Relaxed point defects in LaZnOP (P4/nmm)

Each is one defect in a periodic cell, named by the atoms that it adds and removes. Nearby atoms may have rearranged, and its site needn't be the most stable one. Unless it was free, the lattice is the bulk crystal's, which may come from another functional.

One P vacancy (La16O16P15Zn16, charge +3), loosely relaxed in r2SCAN:
63
Lattice="-8.0585 -8.0585 0 8.0585 -8.0585 0 0 -8.0585 8.9379" pbc="T T T"
O -1.015 -15.111 0.018
O -3.018 -13.089 0.023
O 1.005 -13.087 0.014
O -5.028 -11.075 0.024
O -1.014 -11.083 0.021
O 3.031 -11.085 0.023
O -7.053 -9.074 0.015
O -3.024 -9.073 0.02
O 5.039 -9.073 0.021
O -5.026 -7.052 0.015
O -3.026 -5.029 0.022
O -1.016 -3.02 0.022
La 1.007 -15.109 1.244
La 1.008 -11.047 1.21
La -2.991 -7.051 1.214
La 1.004 -7.051 1.183
La 5.001 -7.051 1.216
La 1.006 -3.057 1.211
La -3.024 -11.081 1.266
La 5.034 -11.08 1.269
P -5.03 -13.085 3.034
P -1.02 -9.076 3.033
P 3.028 -9.076 3.032
P -1.019 -5.03 3.034
P -0.982 -17.101 3.089
P -0.988 -13.116 3.086
P 3.003 -13.128 3.081
P -5.061 -9.03 3.085
Zn 1.011 -17.376 4.298
Zn -1.273 -15.108 4.294
Zn 3.269 -15.106 4.307
Zn 1.012 -12.834 4.283
Zn 1.006 -9.049 4.43
Zn -0.992 -7.052 4.435
Zn 3 -7.052 4.435
Zn 1.006 -5.053 4.434
Zn -3.06 -13.062 4.508
Zn 5.073 -13.068 4.507
Zn -5.012 -11.119 4.522
Zn 7.022 -11.124 4.527
Zn -1.039 -11.04 4.528
Zn 3.05 -11.042 4.52
Zn -2.988 -9.091 4.502
Zn 4.999 -9.099 4.501
P 1.008 -19.092 5.923
P -2.974 -15.112 5.925
P 4.983 -15.111 5.93
P -3.026 -11.078 5.948
P 1.009 -11.128 5.919
P 5.036 -11.079 5.948
P 1.006 -7.053 5.904
La -0.995 -21.167 7.719
La -1.059 -17.177 7.705
La 3.079 -17.179 7.707
La -5.046 -17.113 7.718
La -5.047 -13.107 7.718
La -1.062 -13.043 7.706
La 3.08 -13.04 7.711
La -0.993 -9.054 7.718
O 1.009 -17.108 8.853
O -0.992 -15.11 8.857
O 3.007 -15.111 8.859
O 1.007 -13.111 8.853

One P vacancy (La16O16P15Zn16, charge -1), loosely relaxed in r2SCAN:
63
Lattice="-8.0585 -8.0585 0 8.0585 -8.0585 0 0 -8.0585 8.9379" pbc="T T T"
O -1.003 -15.11 0.014
O 1.007 -13.094 0.004
O 3.029 -11.094 0.032
O 5.052 -9.076 0.036
O -5.038 -7.049 0.005
O -3.034 -5.032 0.031
O -1.016 -3.02 0.023
O 1.006 -1.008 0.002
La -3.028 -11.077 1.207
La 0.979 -11.066 1.214
La -3.027 -7.07 1.241
La 1.003 -7.052 1.185
La 5.031 -7.035 1.24
La 1.022 -3.035 1.213
La 1.008 -15.11 1.28
La 5.036 -11.085 1.266
P -1.085 -12.965 2.905
P -4.972 -9.151 2.935
P -5.068 -13.153 3.001
P 3.043 -9.096 3.029
P -0.972 -8.998 3.003
P -1.028 -5.009 3.028
P -0.889 -17.02 3.173
P 2.898 -13.226 3.187
Zn -2.995 -13.121 4.403
Zn -5.018 -11.114 4.408
Zn -1.027 -11.034 4.405
Zn -3.042 -9.011 4.408
Zn 1.005 -5.049 4.449
Zn -0.983 -19.119 4.474
Zn -2.975 -17.076 4.464
Zn 1.182 -17.085 4.548
Zn -5.034 -15.127 4.5
Zn 0.813 -13.154 4.539
Zn 4.991 -13.154 4.465
Zn 2.985 -11.119 4.47
Zn 1.021 -9.06 4.452
Zn -0.99 -7.032 4.502
Zn 2.789 -15.225 4.83
Zn -0.802 -14.996 4.765
P 1.041 -19.148 5.903
P -3.048 -15.079 5.906
P 5.096 -15.129 5.92
P -3.023 -11.073 5.862
P 0.971 -11.085 5.902
P 5.033 -11.077 5.878
P 1.02 -7.052 5.914
La -1.031 -17.128 7.633
La 3.046 -13.087 7.637
La -0.995 -21.168 7.678
La 3.071 -17.164 7.67
La -5.05 -17.113 7.671
La -5.036 -13.099 7.693
La -1.052 -13.066 7.657
La -1.007 -9.063 7.694
O -1.008 -19.115 8.875
O -3.018 -17.113 8.888
O 1.005 -17.104 8.85
O -1.003 -15.106 8.865
O 3.02 -15.114 8.873
O 1.001 -13.117 8.851
O 5.024 -13.1 8.89
O 3.014 -11.094 8.882

One La vacancy (La15O16P16Zn16, charge -3), relaxed in r2SCAN:
63
Lattice="-8.0585 -8.0585 0 8.0585 -8.0585 0 0 -8.0585 8.9379" pbc="T T T"
O -3.04 -13.074 0.028
O -5.015 -11.1 0.032
O -1.024 -11.061 0.026
O 3.045 -11.059 0.033
O -3 -9.086 0.027
O 1.008 -9.067 0.016
O 5.018 -9.087 0.026
O -1.007 -7.051 0.022
O 3.028 -7.051 0.021
O -3 -5.016 0.029
O 1.009 -5.034 0.017
O -1.023 -3.04 0.027
La 1.006 -11.173 1.228
La -3.116 -7.051 1.23
La 1.009 -7.05 1.241
La 5.132 -7.052 1.229
La 1.007 -2.93 1.235
La -3.022 -11.081 1.263
La 5.037 -11.079 1.265
P -1.035 -17.151 3.016
P -5.037 -13.096 3.048
P -1.04 -13.066 3.015
P 3.059 -13.061 3.018
P -5.004 -9.099 3.018
P 3.022 -9.066 3.047
P -1.006 -9.066 3.051
P -1.005 -5.037 3.053
Zn 1.01 -17.104 4.381
Zn -0.983 -15.107 4.399
Zn 2.996 -15.108 4.398
Zn 1.011 -13.112 4.372
Zn -1.022 -19.121 4.487
Zn -3.005 -17.136 4.466
Zn -5.016 -15.11 4.483
Zn -7.046 -13.078 4.468
Zn -3.008 -13.081 4.47
Zn 5.028 -13.078 4.471
Zn -5.02 -11.067 4.489
Zn -1.026 -11.097 4.488
Zn 3.042 -11.094 4.49
Zn -3.034 -9.081 4.467
Zn 1.013 -9.083 4.466
Zn -1.027 -7.052 4.488
P 1.009 -19.102 5.889
P -2.977 -15.11 5.886
P 1.01 -15.106 5.868
P 4.992 -15.11 5.887
P 1.008 -11.12 5.886
P 1.012 -7.052 5.89
P -3.022 -11.085 5.957
P 5.039 -11.073 5.957
La -0.965 -21.195 7.731
La -5.071 -17.084 7.731
La -1.015 -17.133 7.731
La 3.037 -17.136 7.733
La -5.072 -13.136 7.734
La -1.016 -13.087 7.733
La 3.039 -13.084 7.734
La -0.966 -9.025 7.727
O 1.01 -20.984 8.785
O -4.862 -15.11 8.786
O 6.881 -15.111 8.782
O 1.009 -9.239 8.783

One interstitial P atom (La16O16P17Zn16, charge +1), loosely relaxed in r2SCAN:
65
Lattice="-8.0585 -8.0585 0 8.0585 -8.0585 0 0 -8.0585 8.9379" pbc="T T T"
O -0.974 -7.065 0.026
O 1.004 -9.093 0.065
O 3.037 -7.066 0.085
O -3.029 -5.049 0.079
O 1.005 -5.033 0.102
O -1.004 -3.011 0.118
O 3.037 -11.191 0.169
O 5.113 -9.101 0.178
La 0.971 -15.116 1.184
La -2.989 -11.118 1.158
La -2.973 -7.123 1.166
La 0.96 -11.122 1.276
La 1.021 -7.065 1.284
La 5.056 -7.022 1.294
La 1.055 -3.035 1.262
La 5.062 -11.132 1.402
P -4.855 -9.296 2.772
P -5.052 -13.135 3.046
P 2.932 -13.057 2.981
P -1.067 -13.044 2.978
P -0.998 -9.069 3.041
P -0.879 -17.084 3.124
P 3.059 -9.103 3.071
P -1.075 -5.061 3.093
Zn 3.178 -15.21 3.687
Zn 1.22 -17.421 4.214
Zn -0.883 -7.075 4.334
Zn -1.024 -15.051 4.434
Zn 0.961 -12.912 4.4
Zn -3.01 -9.141 4.421
Zn -0.996 -19.164 4.546
Zn -2.978 -17.124 4.515
Zn -7.034 -13.104 4.509
Zn -3.011 -13.1 4.471
Zn 4.937 -13.114 4.475
Zn -4.961 -11.177 4.515
Zn -1.015 -11.067 4.507
Zn 1.04 -9.042 4.509
Zn 3.015 -7.065 4.479
Zn 3.018 -11.054 4.57
P 2.306 -15.802 5.675
P 4.572 -15.188 5.816
P 1.058 -19.169 5.91
P -3.05 -15.099 5.92
P 5.045 -11.117 5.929
P 0.988 -10.978 5.936
P 0.922 -7.036 5.934
P -3.005 -11.083 5.953
P 0.684 -14.564 6.071
La -1.002 -21.159 7.665
La -5.032 -17.143 7.679
La -0.94 -17.105 7.666
La -5.026 -13.117 7.745
La 2.974 -13.116 7.736
La -1.04 -13.033 7.806
La -1.005 -9.105 7.757
La 3.115 -17.265 7.971
O -2.971 -17.151 8.831
O 0.982 -21.173 8.91
O -0.974 -19.148 8.865
O -5.036 -15.136 8.933
O 7.03 -15.117 8.903
O 5.043 -13.14 8.887
O 3.027 -11.1 8.894
O 1.004 -9.079 8.933

One interstitial P atom (La16O16P17Zn16, charge +3), loosely relaxed in r2SCAN:
65
Lattice="-8.0585 -8.0585 0 8.0585 -8.0585 0 0 -8.0585 8.9379" pbc="T T T"
O -3.035 -9.076 0.048
O -5.041 -7.057 0.045
O 0.996 -5.046 0.006
O 5.029 -5.041 0.007
O -0.988 -3.044 0.003
O -5.045 -11.073 0.068
O 3.017 -11.149 0.107
O -7.054 -9.078 0.051
O 0.944 -9.07 0.082
O 5.082 -9.072 0.102
O 3.014 -7.028 0.096
La 0.949 -15.092 1.203
La -2.977 -7.032 1.201
La -3.018 -11.118 1.252
La 0.942 -11.095 1.272
La 5.084 -11.103 1.28
La 0.989 -7.037 1.288
La 5.031 -7.028 1.293
La 0.983 -3.064 1.254
P 3.01 -12.753 2.869
P -1.094 -17.176 2.978
P -0.986 -13.133 3.045
P -0.95 -9.116 2.986
P 3.012 -9.018 3.05
P -5.045 -13.068 3.056
P -1.046 -5.082 3.051
P -5.056 -8.892 3.171
Zn 3.031 -14.607 3.977
Zn 0.746 -17.319 4.363
Zn -1.061 -15.169 4.382
Zn 1.021 -12.978 4.417
Zn 5.016 -12.98 4.423
Zn -2.785 -9.248 4.389
Zn -0.955 -7.111 4.378
Zn -2.992 -13.139 4.481
Zn -0.963 -11.154 4.522
Zn 6.982 -11.152 4.52
Zn 1.031 -9.083 4.496
Zn 5.002 -9.084 4.493
Zn 3.014 -7.046 4.472
Zn 0.969 -5.078 4.48
Zn 3.013 -10.964 4.557
Zn -5.043 -11.336 4.679
P 2.99 -16.406 5.311
P 1.167 -15.118 5.755
P 4.841 -15.137 5.756
P 0.979 -19.134 5.917
P -2.972 -15.13 5.922
P -3.009 -11.083 5.925
P 0.943 -7.067 5.928
P 1.007 -11.097 5.96
P 5.021 -11.103 5.96
La -1.017 -21.148 7.702
La -5.04 -17.13 7.738
La -1.028 -17.143 7.73
La -1.01 -13.094 7.697
La -0.998 -9.085 7.741
La -5.041 -13.112 7.751
La 3.013 -13.09 7.76
La 3.022 -17.197 7.996
O 0.975 -21.159 8.921
O -1.04 -19.155 8.937
O -0.992 -15.112 8.911
O 7.022 -15.109 8.914
O -3.002 -13.101 8.921

One interstitial P atom (La16O16P17Zn16, charge -1), loosely relaxed in r2SCAN:
65
Lattice="-8.0585 -8.0585 0 8.0585 -8.0585 0 0 -8.0585 8.9379" pbc="T T T"
O -0.972 -15.114 0.027
O 1.016 -13.123 0.018
O -7.019 -9.076 0.023
O 1.033 -9.089 0.043
O -5.023 -7.084 0.023
O -0.981 -7.072 0.041
O 3.045 -7.073 0.032
O 1.031 -5.057 0.047
O 3.048 -11.157 0.145
O 5.12 -9.091 0.144
O -3.06 -5.062 0.134
O -0.985 -2.988 0.14
La -2.998 -11.099 1.105
La -2.999 -7.139 1.246
La 1.094 -3.053 1.246
La 1.029 -15.128 1.27
La 0.968 -11.094 1.254
La 1.027 -7.071 1.28
La 5.05 -7.011 1.252
La 5.054 -11.101 1.408
P -1.122 -12.97 2.889
P -4.874 -9.233 2.882
P -5.038 -13.147 3.011
P -0.964 -9.06 3.018
P 3.046 -9.106 3.042
P -0.994 -5.039 3.032
P -0.969 -17.078 3.072
P 3.016 -13.183 3.083
Zn 1.092 -17.429 4.218
Zn 3.283 -15.24 4.318
Zn -1.215 -15.015 4.32
Zn 0.959 -12.851 4.255
Zn -0.977 -19.178 4.514
Zn -3.016 -17.128 4.504
Zn -3.047 -13.086 4.462
Zn 5.079 -13.131 4.5
Zn -4.982 -11.154 4.466
Zn -1.02 -11.054 4.474
Zn 3.035 -11.089 4.515
Zn -2.955 -9.12 4.467
Zn 1.03 -9.025 4.509
Zn -0.929 -7.068 4.491
Zn 2.982 -7.077 4.492
Zn 1.029 -5.13 4.503
P 1.688 -15.941 5.825
P 1.064 -19.303 5.881
P 5.198 -15.156 5.902
P -3.14 -15.103 5.9
P 0.375 -14.362 5.865
P -3.001 -11.103 5.945
P 5.062 -11.102 5.91
P 0.998 -10.969 5.892
P 1.029 -7.075 5.956
La -0.899 -17.076 7.628
La 2.964 -13.185 7.628
La -0.969 -21.191 7.656
La -5.023 -17.13 7.659
La -5.026 -13.129 7.754
La -0.966 -9.07 7.757
La 3.153 -17.243 7.863
La -1.079 -13.022 7.862
O -0.96 -19.132 8.831
O -2.972 -17.131 8.821
O 5.031 -13.137 8.83
O 3.029 -11.13 8.827

One interstitial La atom (La17O16P16Zn16, charge +3), loosely relaxed in r2SCAN:
65
Lattice="-8.0585 -8.0585 0 8.0585 -8.0585 0 0 -8.0585 8.9379" pbc="T T T"
O 3.015 -11.075 0.037
O -3.031 -5.041 0.002
O 0.98 -13.1 0.06
O -5.043 -7.075 0.056
La 3.006 -13.104 1.023
La -3.067 -11.124 1.197
La 1.048 -7.014 1.203
La 4.991 -7.015 1.2
La 1.047 -3.068 1.201
La 0.776 -15.343 1.281
La 0.78 -10.859 1.278
La 5.248 -10.872 1.267
La -2.807 -7.269 1.27
P -5.035 -13.098 2.981
P -0.972 -13.099 3.004
P 3.017 -9.095 3.012
P -5.042 -9.039 3.01
P -1.042 -5.041 3.007
P -1.013 -17.129 3.052
P -1.01 -9.069 3.052
P 3.034 -13.097 3.709
Zn -2.98 -13.098 4.337
Zn 0.971 -5.039 4.337
Zn -5.043 -11.044 4.353
Zn 3.018 -7.09 4.361
Zn 1.014 -17.125 4.464
Zn -1.01 -15.106 4.474
Zn -1.007 -11.091 4.473
Zn 7.05 -11.09 4.473
Zn -3.03 -9.064 4.459
Zn 1.016 -9.069 4.465
Zn 5.026 -9.072 4.461
Zn -1.004 -7.047 4.475
Zn 3.022 -15.257 4.682
Zn 0.864 -13.102 4.655
Zn 5.192 -13.101 4.665
Zn 3.022 -10.938 4.682
P 1.036 -19.169 5.864
P -3.049 -15.086 5.865
P -3.049 -11.107 5.861
P 1.038 -7.026 5.867
P 0.937 -15.177 5.986
P 5.111 -15.188 5.988
P 0.937 -11.023 5.985
P 5.11 -11.01 5.989
La -5.003 -13.087 7.003
La -1.006 -17.127 7.584
La 3.026 -13.098 7.607
La -1.007 -9.07 7.584
La -0.984 -21.158 7.691
La -5.038 -17.105 7.693
La 3.02 -17.148 7.69
La -1.021 -13.099 7.693
O -1.026 -19.117 8.911
O -3 -17.141 8.911
O 0.982 -17.108 8.907
O 5.055 -17.115 8.912
O -0.989 -15.134 8.914
O 3.022 -15.113 8.889
O 7.03 -15.14 8.911
O 1.009 -13.099 8.892
O 5.035 -13.099 8.886
O -0.991 -11.064 8.914
O 3.021 -11.084 8.889
O 0.979 -9.09 8.906

One interstitial Zn atom (La16O16P16Zn17, charge +2), loosely relaxed in r2SCAN:
65
Lattice="-8.0585 -8.0585 0 8.0585 -8.0585 0 0 -8.0585 8.9379" pbc="T T T"
O 1.122 -13.101 0.082
O 3.018 -11.187 0.057
O -5.039 -6.956 0.098
O -3.144 -5.044 0.057
Zn 2.998 -13.142 1.023
La -3.039 -11.09 1.214
La 1.029 -7.031 1.21
La 5.01 -7.036 1.21
La 1.023 -3.05 1.209
La 0.886 -15.231 1.28
La 0.907 -10.979 1.265
La 5.124 -10.987 1.258
La -2.914 -7.164 1.282
P -1.012 -17.131 3.037
P -5.034 -13.093 2.993
P -1 -13.099 2.999
P -5.039 -9.06 3.007
P -1.002 -9.068 3.039
P 3.02 -9.069 3.008
P -1.011 -5.039 2.998
P 3.032 -13.091 3.238
Zn -3.003 -13.095 4.387
Zn -5.041 -11.059 4.406
Zn 3.016 -7.067 4.412
Zn 0.993 -5.036 4.383
Zn 1.007 -17.126 4.458
Zn 3.022 -15.195 4.541
Zn -1.014 -15.11 4.472
Zn 0.929 -13.1 4.513
Zn 5.133 -13.099 4.517
Zn -1.007 -11.087 4.471
Zn 7.05 -11.087 4.472
Zn 3.022 -10.991 4.546
Zn -3.018 -9.062 4.453
Zn 1.012 -9.064 4.464
Zn 5.035 -9.069 4.459
Zn -1.002 -7.05 4.473
P 1.025 -19.158 5.885
P -3.041 -15.093 5.888
P 0.991 -15.123 5.921
P 5.055 -15.123 5.924
P -3.037 -11.094 5.883
P 0.993 -11.074 5.924
P 5.054 -11.071 5.926
P 1.028 -7.031 5.89
La -5.01 -13.074 7.269
La -1.003 -17.124 7.642
La -1.005 -9.071 7.64
La -0.958 -21.158 7.724
La 3.02 -17.161 7.706
La -5.04 -17.081 7.719
La -1.038 -13.102 7.704
La 3.028 -13.094 7.662
O -1.001 -19.136 8.912
O -3.018 -17.118 8.91
O 1.003 -17.124 8.913
O 5.036 -17.131 8.907
O -1.009 -15.112 8.92
O 3.024 -15.119 8.902
O 7.05 -15.119 8.917
O 0.997 -13.097 8.898
O 5.047 -13.092 8.907
O -1.013 -11.087 8.912
O 3.026 -11.07 8.906
O 0.998 -9.072 8.916

O in place of one La atom (La15O17P16Zn16, charge -3), loosely relaxed in r2SCAN:
64
Lattice="-8.0585 -8.0585 0 8.0585 -8.0585 0 0 -8.0585 8.9379" pbc="T T T"
O -4.957 -11.107 0.093
O -0.985 -11.049 0.068
O 3.094 -11.027 0.061
O -2.949 -9.087 0.059
O 5.082 -9.086 0.12
O 1.052 -9.043 0.059
O -0.966 -7.052 0.056
O -2.95 -5.015 0.063
O 1.043 -5.042 0.084
O -0.978 -3.034 0.058
O -2.972 -13.056 0.196
O 3.038 -7.051 0.261
La -3.066 -7.055 1.249
La -2.971 -11.062 1.341
La 1.058 -11.146 1.252
La 5.079 -11.079 1.302
La 5.205 -7.052 1.321
La 1.022 -7.048 1.341
La 1.056 -2.935 1.281
P 3.053 -13.01 2.962
P -4.991 -9.14 3
P -0.989 -17.147 3.082
P -4.988 -13.086 3.138
P -0.979 -13.05 3.091
P 3.069 -9.068 3.131
P -0.955 -9.039 3.116
P -0.919 -5.008 3.058
Zn 2.947 -15.098 4.22
Zn 1.063 -17.133 4.425
Zn 1.067 -13.089 4.429
Zn 5.059 -13.035 4.351
Zn -0.957 -19.129 4.536
Zn -2.951 -17.173 4.54
Zn -0.91 -15.11 4.467
Zn -6.986 -13.057 4.55
Zn -2.947 -13.102 4.543
Zn 3.075 -11.106 4.539
Zn -3.022 -9.248 4.462
Zn -0.821 -7.012 4.521
Zn -4.94 -15.113 4.56
Zn -4.998 -11.079 4.565
Zn -0.959 -11.099 4.566
Zn 1.073 -9.098 4.552
P 5.055 -15.176 5.532
P 1.14 -15.11 5.882
P 1.047 -19.093 5.963
P -2.898 -15.149 5.952
P 5.086 -11.179 5.987
P -2.976 -11.11 6.028
P 1.063 -11.125 5.96
P 1.102 -7.048 5.976
O 4.665 -14.956 7.096
La -0.952 -21.201 7.817
La -5.019 -17.102 7.787
La -0.959 -17.133 7.772
La 3.112 -17.045 7.822
La -5.035 -13.118 7.791
La -0.955 -13.088 7.778
La 3.103 -13.131 7.845
La -0.91 -9.015 7.808
O 1.043 -20.972 8.822
O -4.822 -15.113 8.822
O 1.058 -9.237 8.828
O 6.973 -15.109 8.873

O in place of one Zn atom (La16O17P16Zn15, charge +2), loosely relaxed in r2SCAN:
64
Lattice="-8.0585 -8.0585 0 8.0585 -8.0585 0 0 -8.0585 8.9379" pbc="T T T"
O -5.035 -7.055 0.001
O 1.015 -13.091 0.054
O 3.021 -11.103 0.075
O -3.035 -5.031 0.055
La 0.996 -15.142 1.236
La -3.036 -11.099 1.228
La 0.965 -11.042 1.239
La 5.075 -11.046 1.24
La -3.02 -7.081 1.234
La 1.003 -7.054 1.203
La 5.031 -7.054 1.209
La 1.015 -3.036 1.224
P -0.994 -17.132 3.002
P -5.037 -13.151 3.037
P -1.059 -13.07 2.975
P -5.046 -9.139 3.035
P -1.026 -9.073 3.003
P -0.952 -5.013 2.973
P 3.017 -9.179 3.063
P 3.027 -13.473 3.427
Zn -1.041 -15.107 4.32
Zn -0.96 -7.051 4.31
Zn 1.068 -17.105 4.417
Zn 0.831 -13.012 4.428
Zn 5.223 -13.018 4.426
Zn 5.053 -9.094 4.449
Zn -3.09 -9.04 4.397
Zn -0.95 -19.1 4.48
Zn -7.03 -13.079 4.456
Zn -3.037 -13.079 4.459
Zn -5.039 -11.104 4.492
Zn -1.069 -11.041 4.483
Zn 0.993 -9.094 4.453
Zn 3.022 -7.099 4.461
Zn 3.023 -11.152 4.578
O 3.025 -14.44 5.115
P 1.286 -15.076 5.689
P 4.751 -15.077 5.679
P 1.016 -19.134 5.918
P -2.953 -15.11 5.88
P -3.032 -11.07 5.916
P 0.971 -11.078 5.917
P 5.077 -11.074 5.915
P 0.94 -7.051 5.878
La -0.982 -21.135 7.711
La 3.02 -17.169 7.712
La -5.038 -17.131 7.692
La -1.029 -17.145 7.684
La -5.038 -13.086 7.727
La -1.035 -13.078 7.712
La 3.023 -13.089 7.685
La -0.986 -9.092 7.683
O -1.009 -19.137 8.929
O -3.022 -17.137 8.927
O 0.992 -17.129 8.907
O 5.046 -17.132 8.909
O -1.003 -15.114 8.886
O 3.022 -15.128 8.918
O 7.047 -15.118 8.886
O 0.999 -13.104 8.91
O 5.041 -13.107 8.911
O -1.009 -11.078 8.927
O 3.022 -11.077 8.929
O 1.006 -9.075 8.918

O in place of one Zn atom (La16O17P16Zn15, charge -2), loosely relaxed in r2SCAN:
64
Lattice="-8.0585 -8.0585 0 8.0585 -8.0585 0 0 -8.0585 8.9379" pbc="T T T"
O -0.967 -15.126 0.016
O -0.991 -11.139 0.032
O -3.027 -9.091 0.02
O 1.026 -9.116 0.044
O -0.994 -7.075 0.008
O 5.067 -5.071 0.001
La -3.033 -11.118 1.25
La 1.049 -11.111 1.246
La 5.061 -11.126 1.196
La 1.024 -7.082 1.241
La 5.047 -7.093 1.211
La 1.03 -3.051 1.216
La 1.045 -15.132 1.267
La -3.019 -7.058 1.253
P -1.018 -17.208 2.95
P -4.964 -9.191 2.876
P -5 -13.144 3.003
P 3.052 -13.008 2.965
P -1.014 -9.08 3.018
P 3.053 -9.011 2.978
P -1.004 -5.083 3.022
P -0.934 -13.206 3.148
Zn 1.222 -17.059 4.264
Zn 1.139 -12.875 4.334
Zn -7.039 -13.076 4.445
Zn -5.004 -11.099 4.395
Zn 7.045 -11.115 4.436
Zn 3.071 -11.017 4.4
Zn 5.055 -9.088 4.432
Zn 1.018 -8.957 4.417
Zn -3.158 -8.935 4.436
Zn -1.021 -15.287 4.494
Zn -5.03 -15.108 4.468
Zn 4.905 -13.234 4.463
Zn -2.995 -13.126 4.488
Zn -1.019 -11.033 4.5
Zn -1.027 -7.057 4.518
P 1.023 -19.091 5.833
P -3.069 -15.151 5.911
P 5.083 -15.13 5.94
P -3.025 -11.091 5.885
P 5.051 -11.096 5.883
P 1.042 -10.872 5.857
P 1.035 -6.983 5.898
P 0.839 -15.52 5.99
O 1.242 -13.881 6.045
La 3.021 -17.157 7.649
La -0.925 -13.151 7.629
La 3.039 -13.123 7.627
La -0.987 -21.192 7.685
La -1.012 -17.179 7.744
La -5.013 -17.135 7.685
La -5.008 -13.117 7.671
La -0.983 -9.064 7.668
O 1.029 -21.181 8.929
O 3.04 -19.165 8.896
O 5.053 -17.152 8.904
O -7.03 -17.135 8.929
O -5.018 -15.115 8.934
O 3.027 -15.136 8.892
O -2.985 -13.128 8.885
O 1.026 -13.132 8.928
O -0.97 -11.122 8.869
O 3.04 -11.121 8.889

P in place of one O atom (La16O15P17Zn16, charge -1), loosely relaxed in r2SCAN:
64
Lattice="-8.0585 -8.0585 0 8.0585 -8.0585 0 0 -8.0585 8.9379" pbc="T T T"
O 3.023 -11.033 0.015
O 3.024 -3.069 0.017
O -1.005 -3.024 0.002
La -3.012 -11.067 1.243
La 0.996 -11.091 1.24
La 5.046 -11.091 1.243
La 5.014 -7.051 1.239
La 1.026 -7.049 1.234
La 0.997 -3.011 1.242
La -2.844 -7.05 1.339
La 0.818 -15.108 1.36
P -1.016 -17.135 3.038
P -5.033 -13.099 3.038
P -1.016 -13.084 3.037
P 3.026 -13.082 3.031
P -5.033 -9.079 3.03
P -0.991 -9.074 3.034
P 3.025 -9.061 3.039
P -0.993 -5.026 3.034
Zn 1.021 -17.117 4.46
Zn -5.039 -15.109 4.503
Zn -1.032 -15.11 4.493
Zn 3.027 -15.111 4.458
Zn -3.025 -13.103 4.464
Zn 1.02 -13.102 4.459
Zn 5.034 -13.103 4.46
Zn -5.031 -11.057 4.46
Zn -1.009 -11.079 4.473
Zn 3.025 -11.104 4.459
Zn 7.049 -11.082 4.473
Zn -3.023 -9.057 4.458
Zn 1.019 -9.057 4.463
Zn 5.033 -9.057 4.464
Zn -0.986 -7.051 4.5
Zn 1.019 -5.043 4.461
P 0.999 -19.127 5.898
P -3.009 -15.109 5.909
P 1.018 -15.109 5.897
P 5.038 -15.109 5.902
P -3.005 -11.065 5.903
P 0.999 -11.092 5.897
P 5.052 -11.094 5.902
P 0.994 -7.05 5.906
La -5.036 -17.311 7.593
La -5.03 -12.911 7.589
La -0.99 -21.146 7.695
La -1.014 -17.134 7.69
La 3.025 -17.104 7.698
La -1.013 -13.082 7.689
La 3.026 -13.113 7.699
La -0.99 -9.076 7.695
O 0.925 -21.071 8.933
O -1.006 -19.137 8.936
O -2.939 -17.204 8.935
O 1.014 -17.114 8.933
O 5.029 -17.117 8.935
P -5.046 -15.107 8.934
O -0.959 -15.107 8.919
O 3.025 -15.109 8.936
O 7.006 -15.111 8.932
O 1.015 -13.101 8.932
O 5.03 -13.102 8.936
O -2.943 -13.009 8.929
O 0.925 -9.147 8.935

P in place of one Zn atom (La16O16P17Zn15, charge +3), loosely relaxed in r2SCAN:
64
Lattice="-8.0585 -8.0585 0 8.0585 -8.0585 0 0 -8.0585 8.9379" pbc="T T T"
O 1.004 -13.085 0.002
O -3.023 -9.071 0.002
O -5.036 -7.052 0.002
O -3.023 -5.026 0.004
O 1.005 -1.012 0.004
O -5.038 -11.052 0.052
O 3.023 -11.103 0.053
La 0.963 -15.106 1.185
La -3.004 -11.094 1.234
La 0.981 -11.061 1.232
La 5.058 -11.063 1.237
La -2.983 -7.047 1.187
La 1.006 -7.048 1.225
La 5.025 -7.042 1.221
La 0.979 -3.039 1.232
P -1.013 -17.133 2.997
P -1.011 -13.082 2.997
P -1.003 -9.072 2.999
P 3.019 -9.129 3.049
P -1.005 -5.03 3.001
P -5.039 -13.027 3.052
P 3.022 -13.327 3.19
P -5.036 -8.836 3.192
Zn -1.03 -15.106 4.351
Zn -0.988 -7.05 4.358
Zn 0.893 -17.244 4.457
Zn -5.039 -15.107 4.475
P 3.02 -15.11 4.47
Zn -3.014 -13.09 4.46
Zn 0.898 -12.975 4.454
Zn 5.148 -12.978 4.458
Zn -1.007 -11.081 4.47
Zn 7.049 -11.08 4.469
Zn -2.905 -9.184 4.457
Zn 1.002 -9.065 4.463
Zn 5.044 -9.064 4.459
Zn 1.002 -5.034 4.462
Zn -5.037 -11.119 4.622
Zn 3.02 -11.03 4.617
P 1.243 -15.11 5.744
P 4.801 -15.112 5.75
P 0.988 -19.139 5.937
P -2.951 -15.106 5.887
P -3 -11.081 5.937
P 0.991 -11.081 5.933
P 5.055 -11.076 5.931
P 0.942 -7.048 5.891
La -0.991 -21.133 7.702
La 3.022 -17.159 7.731
La -5.038 -17.115 7.707
La -1.025 -17.14 7.694
La -5.036 -13.104 7.713
La -1.026 -13.073 7.701
La 3.026 -13.056 7.732
La -0.986 -9.081 7.698
O -1.009 -19.132 8.932
O 1 -17.124 8.922
O 5.039 -17.124 8.925
O -0.98 -15.108 8.879
O 3.018 -15.108 8.931
O 7.023 -15.108 8.877
O 1.002 -13.092 8.92
O 5.038 -13.087 8.925
O -1.009 -11.078 8.931
